Relaxed surfaces of Pb2SnClF5 (P4mm)

Miller indices refer to the conventional cell with roughly a = 4.1 Å, c = 9.3 Å. A slab's termination, or an adsorbate's site, needn't be the most stable one. Unless it was free, the lattice is the bulk crystal's, which may come from another functional.

A (110) slab (4 Cl, 20 F, 8 Pb and 4 Sn atoms), relaxed in r2SCAN+rVV10 with the first 14 atoms held:
36
Lattice="5.8604 0 0 0 8.9916 0 0 0 26.1409" pbc="T T F"
Pb 0 1.387 11.605
F 2.93 1.942 11.605
Sn 2.93 4.064 11.605
Cl 0 6.419 11.605
Pb 2.93 7.529 11.605
F 1.465 3.352 13.07
F 4.395 3.352 13.07
F 1.465 8.956 13.07
F 4.395 8.956 13.07
Pb 2.93 1.387 14.536
F 0 1.942 14.536
Sn 0 4.064 14.536
Cl 2.93 6.419 14.536
Pb 0 7.529 14.536
F 4.037 0.017 7.46
F 3.927 3.188 7.477
F 0.36 1.849 8.229
Sn 5.691 3.856 8.356
Pb 5.514 7.776 8.549
Pb 2.844 1.528 8.804
Cl 3.277 6.28 8.894
F 4.559 3.202 10.031
F 1.396 3.379 10.132
F 4.432 0.03 10.163
F 1.379 8.932 10.187
F 1.501 0.03 15.978
F 4.326 3.379 16.009
F 4.31 8.932 15.953
F 1.629 3.202 16.11
Cl 0.347 6.28 17.247
Pb 5.775 1.528 17.336
Pb 2.584 7.776 17.592
Sn 2.76 3.856 17.785
F 3.291 1.849 17.912
F 1.107 0.017 18.681
F 0.997 3.188 18.664

A (110) slab (6 Cl, 30 F, 12 Pb and 6 Sn atoms), relaxed in r2SCAN+rVV10 with the first 22 atoms held:
54
Lattice="5.8604 0 0 0 8.9916 0 0 0 32.0013" pbc="T T F"
F 1.465 3.352 13.07
F 4.395 3.352 13.07
F 1.465 8.956 13.07
F 4.395 8.956 13.07
Pb 2.93 1.387 14.536
F 0 1.942 14.536
Sn 0 4.064 14.536
Cl 2.93 6.419 14.536
Pb 0 7.529 14.536
F 1.465 3.352 16.001
F 4.395 3.352 16.001
F 1.465 8.956 16.001
F 4.395 8.956 16.001
Pb 0 1.387 17.466
F 2.93 1.942 17.466
Sn 2.93 4.064 17.466
Cl 0 6.419 17.466
Pb 2.93 7.529 17.466
F 1.465 3.352 18.931
F 4.395 3.352 18.931
F 1.465 8.956 18.931
F 4.395 8.956 18.931
F 3.91 3.139 7.444
F 4.065 8.974 7.471
F 0.372 1.82 8.181
Sn 5.676 3.811 8.309
Pb 5.523 7.758 8.615
Pb 2.856 1.477 8.792
Cl 3.236 6.285 8.909
F 4.545 3.177 9.992
F 1.362 3.353 10.111
F 4.439 0.024 10.196
F 1.377 8.927 10.225
F 2.929 1.921 11.547
Sn 2.887 4.027 11.525
Cl 0.048 6.386 11.593
Pb 2.841 7.511 11.575
Pb 0.014 1.42 11.731
Pb 2.944 1.42 20.271
Cl 2.978 6.386 20.408
Pb 5.771 7.511 20.427
F 5.86 1.921 20.454
Sn 5.817 4.027 20.476
F 1.509 0.024 21.806
F 4.307 8.927 21.776
F 4.292 3.353 21.89
F 1.615 3.177 22.009
Cl 0.306 6.285 23.092
Pb 5.786 1.477 23.21
Pb 2.593 7.758 23.387
Sn 2.746 3.811 23.692
F 3.303 1.82 23.82
F 1.135 8.974 24.53
F 0.979 3.139 24.557
